Relaxed structures: I41/amd Sn(101) on R-3m KPrO2(10-14)

7 cells of Sn(101) on 5 of KPrO2(10-14), with [31-3] along [04-4-1]; the film is strained by +3.8% and −2.9% in the plane and +0.2% along its normal. The learned potential PET-MAD placed the film on the substrate, for up to three pairs of terminations. DFT then relaxed up to 6 Å on each side of the interface, with the rest of the substrate held and the rest of the film rigid, and the same atoms of each slab alone.

The interface (K35O70Pr35Sn70), relaxed in r2SCAN+rVV10:
210
Lattice="-7.2941 7.5 0 -10.9412 -7.5 0 0 0 44.8" pbc="T T F"
K -14.583 -3.183 7.176
K -10.937 -3.183 7.176
K -7.289 -3.183 7.176
K -10.937 4.317 7.176
K -7.289 4.317 7.176
O -16.414 -1.007 7.287
O -12.767 -1.007 7.287
O -9.12 -1.007 7.287
O -5.473 -1.007 7.287
O -1.826 -1.007 7.287
Pr -10.944 -7.035 7.353
Pr -14.591 0.464 7.353
Pr -10.944 0.464 7.353
Pr -7.297 0.464 7.353
Pr -3.65 0.465 7.353
O -12.766 -5.367 7.542
O -9.119 -5.367 7.542
O -12.766 2.133 7.542
O -9.119 2.133 7.542
O -5.472 2.133 7.542
O -10.94 -6.754 9.704
O -14.587 0.746 9.704
O -10.94 0.746 9.704
O -7.293 0.746 9.704
O -3.646 0.746 9.704
Pr -12.768 -5.123 9.911
Pr -9.121 -5.123 9.911
Pr -12.768 2.377 9.911
Pr -9.121 2.377 9.911
Pr -5.474 2.377 9.911
K -16.409 -1.412 9.967
K -12.762 -1.412 9.967
K -9.115 -1.412 9.967
K -5.468 -1.413 9.967
K -9.115 6.088 9.967
O -14.589 -3.546 10.153
O -10.941 -3.546 10.153
O -7.294 -3.545 10.153
O -10.941 3.954 10.153
O -7.295 3.954 10.153
O -12.765 -4.94 12.406
O -9.118 -4.94 12.406
O -12.765 2.56 12.406
O -9.118 2.56 12.406
O -5.471 2.56 12.406
K -10.941 -7.094 12.595
Pr -14.588 -3.344 12.595
Pr -10.941 -3.344 12.595
Pr -7.294 -3.344 12.595
K -14.588 0.406 12.595
K -10.941 0.406 12.595
K -7.294 0.406 12.595
K -3.647 0.406 12.595
Pr -10.941 4.156 12.595
Pr -7.294 4.156 12.595
O -16.412 -1.747 12.784
O -12.765 -1.747 12.784
O -9.118 -1.747 12.784
O -5.471 -1.747 12.784
O -9.118 5.753 12.784
O -14.588 -3.167 15.02
O -10.941 -3.167 15.02
O -7.294 -3.167 15.02
O -10.941 4.333 15.02
O -7.294 4.333 15.02
K -12.765 -5.32 15.209
K -9.118 -5.32 15.209
Pr -16.412 -1.57 15.209
Pr -12.765 -1.57 15.209
Pr -9.118 -1.57 15.209
Pr -5.471 -1.57 15.209
K -12.765 2.18 15.209
K -9.118 2.18 15.209
K -5.471 2.18 15.209
Pr -9.118 5.93 15.209
O -10.941 -7.474 15.398
O -14.588 0.026 15.398
O -10.941 0.026 15.398
O -7.294 0.026 15.398
O -3.647 0.026 15.398
O -16.412 -1.393 17.633
O -12.765 -1.393 17.633
O -9.118 -1.393 17.633
O -5.471 -1.393 17.633
O -9.118 6.107 17.633
Pr -10.941 -7.297 17.822
K -14.588 -3.547 17.822
K -10.941 -3.547 17.822
K -7.294 -3.547 17.822
Pr -14.588 0.203 17.822
Pr -10.941 0.203 17.822
Pr -7.294 0.203 17.822
Pr -3.647 0.203 17.822
K -10.941 3.953 17.822
K -7.294 3.953 17.822
O -9.118 -5.7 18.011
O -12.765 1.799 18.011
O -9.118 1.799 18.011
O -5.471 1.8 18.011
O -1.823 1.8 18.011
O -10.934 -7.09 20.245
O -3.628 0.4 20.247
O -14.591 0.387 20.262
O -10.959 0.351 20.271
O -7.288 0.365 20.252
K -16.427 -1.785 20.407
K -5.463 -1.773 20.426
Pr -5.482 1.952 20.446
K -9.111 5.729 20.408
Pr -12.767 -5.538 20.464
Pr -9.106 -5.534 20.469
K -12.772 -1.744 20.512
K -9.096 -1.737 20.542
Pr -12.754 1.966 20.463
Pr -9.119 1.951 20.475
O -7.306 -3.909 20.743
O -10.94 3.576 20.659
O -7.3 3.562 20.666
O -3.631 3.593 20.707
O -10.931 -3.854 20.808
O -12.737 -5.337 22.818
O -9.127 -5.34 22.832
O -12.759 2.149 22.825
O -5.468 2.134 22.805
O -9.126 2.164 22.805
O -5.492 -2.228 23.003
Pr -3.771 3.703 23.049
Pr -10.925 3.846 23.013
Pr -7.329 3.786 23.027
O -9.102 5.318 23.018
O -5.462 5.262 22.968
Pr -10.937 -3.904 23.134
Pr -7.189 -3.795 23.101
K -7.258 7.386 23.141
K -14.668 -0.008 23.196
K -7.096 0.013 23.208
K -3.551 -0.003 23.192
K -10.937 0.156 23.298
O -12.766 -2.237 23.637
O -9.105 -2.167 23.596
Sn -9.023 -1.714 25.647
Sn -13.056 -2.274 25.714
Sn -9.268 5.626 26.26
Sn -14.556 1.759 26.378
Sn -3.617 2.367 26.392
Sn -10.447 2.781 26.373
Sn -6.232 3.818 26.45
Sn -11.278 -6.844 26.544
Sn -15.959 -0.99 26.455
Sn -4.613 -0.486 26.542
Sn -7.905 1.298 26.455
Sn -6.399 -2.818 26.631
Sn -10.666 -3.94 26.748
Sn -11.957 0.292 26.723
Sn -2.121 1.588 28.843
Sn -7.857 4.798 28.837
Sn -8.742 -4.921 28.862
Sn -6.28 0.484 28.878
Sn -11.878 3.644 28.875
Sn -14.523 -1.669 28.962
Sn -10.281 -0.683 28.983
Sn -5.052 3.2 29.25
Sn -7.676 -2.151 29.335
Sn -3.457 -1.09 29.307
Sn -13.388 1.084 29.348
Sn -9.188 2.118 29.253
Sn -11.908 -3.183 29.401
Sn -17.563 0.004 29.367
Sn -10.037 -4.28 31.609
Sn -5.869 -3.209 31.609
Sn -15.768 -1.066 31.609
Sn -11.6 0.006 31.609
Sn -7.432 1.077 31.609
Sn -3.264 2.149 31.609
Sn -8.995 5.363 31.609
Sn -13.181 -2.538 32.208
Sn -9.013 -1.467 32.208
Sn -4.845 -0.395 32.208
Sn -0.677 0.676 32.208
Sn -14.744 1.747 32.208
Sn -10.576 2.819 32.208
Sn -6.408 3.89 32.208
Sn -11.395 -3.502 34.572
Sn -7.226 -2.43 34.572
Sn -3.058 -1.359 34.572
Sn -17.126 -0.288 34.572
Sn -12.957 0.784 34.572
Sn -8.789 1.855 34.572
Sn -4.621 2.927 34.572
Sn -8.742 -4.995 34.916
Sn -14.473 -1.781 34.916
Sn -10.305 -0.709 34.916
Sn -6.136 0.362 34.916
Sn -1.968 1.433 34.916
Sn -11.867 3.576 34.916
Sn -7.699 4.648 34.916
Sn -11.227 -7.01 37.271
Sn -12.79 -2.724 37.271
Sn -8.622 -1.652 37.271
Sn -4.454 -0.581 37.271
Sn -14.353 1.562 37.271
Sn -10.185 2.633 37.271
Sn -6.017 3.705 37.271
Sn -10.172 -4.203 37.533
Sn -6.005 -3.132 37.533
Sn -15.904 -0.989 37.533
Sn -11.736 0.083 37.533
Sn -7.567 1.154 37.533
Sn -3.399 2.225 37.533
Sn -9.13 5.44 37.533

The strained slab of I41/amd Sn(101) alone (Sn70), relaxed in r2SCAN+rVV10:
70
Lattice="-7.2941 7.5 0 -10.9412 -7.5 0 0 0 25.6" pbc="T T F"
Sn -11.493 -6.74 7.279
Sn -13.058 -2.452 7.279
Sn -8.89 -1.383 7.283
Sn -4.722 -0.309 7.278
Sn -14.62 1.834 7.283
Sn -10.451 2.904 7.28
Sn -6.284 3.975 7.285
Sn -10.47 -3.918 7.415
Sn -6.299 -2.847 7.415
Sn -16.197 -0.705 7.408
Sn -12.03 0.368 7.415
Sn -7.862 1.437 7.41
Sn -3.694 2.51 7.417
Sn -9.427 5.725 7.415
Sn -8.832 -4.8 9.804
Sn -14.565 -1.587 9.801
Sn -10.396 -0.517 9.804
Sn -6.227 0.556 9.801
Sn -2.057 1.625 9.804
Sn -11.958 3.768 9.803
Sn -7.791 4.842 9.805
Sn -11.861 -3.118 10.177
Sn -7.691 -2.046 10.178
Sn -3.524 -0.976 10.176
Sn -17.588 0.095 10.173
Sn -13.423 1.167 10.178
Sn -9.253 2.237 10.174
Sn -5.087 3.311 10.18
Sn -10.089 -4.133 12.498
Sn -5.921 -3.061 12.498
Sn -15.82 -0.918 12.498
Sn -11.652 0.153 12.498
Sn -7.484 1.224 12.498
Sn -3.316 2.296 12.498
Sn -9.047 5.51 12.498
Sn -11.67 -6.676 13.097
Sn -13.233 -2.391 13.097
Sn -9.065 -1.319 13.097
Sn -4.897 -0.248 13.097
Sn -14.796 1.895 13.097
Sn -10.628 2.966 13.097
Sn -6.46 4.038 13.097
Sn -11.447 -3.354 15.46
Sn -7.279 -2.283 15.46
Sn -3.111 -1.212 15.46
Sn -17.178 -0.14 15.46
Sn -13.01 0.931 15.46
Sn -8.842 2.003 15.46
Sn -4.674 3.074 15.46
Sn -8.794 -4.848 15.805
Sn -14.525 -1.633 15.805
Sn -10.357 -0.562 15.805
Sn -6.189 0.509 15.805
Sn -2.021 1.581 15.805
Sn -11.92 3.724 15.805
Sn -7.752 4.795 15.805
Sn -11.279 -6.862 18.159
Sn -12.842 -2.576 18.159
Sn -8.674 -1.505 18.159
Sn -4.506 -0.433 18.159
Sn -14.405 1.709 18.159
Sn -10.237 2.781 18.159
Sn -6.069 3.852 18.159
Sn -10.225 -4.056 18.422
Sn -6.057 -2.984 18.422
Sn -15.956 -0.842 18.422
Sn -11.788 0.23 18.422
Sn -7.62 1.301 18.422
Sn -3.452 2.373 18.422
Sn -9.183 5.587 18.422
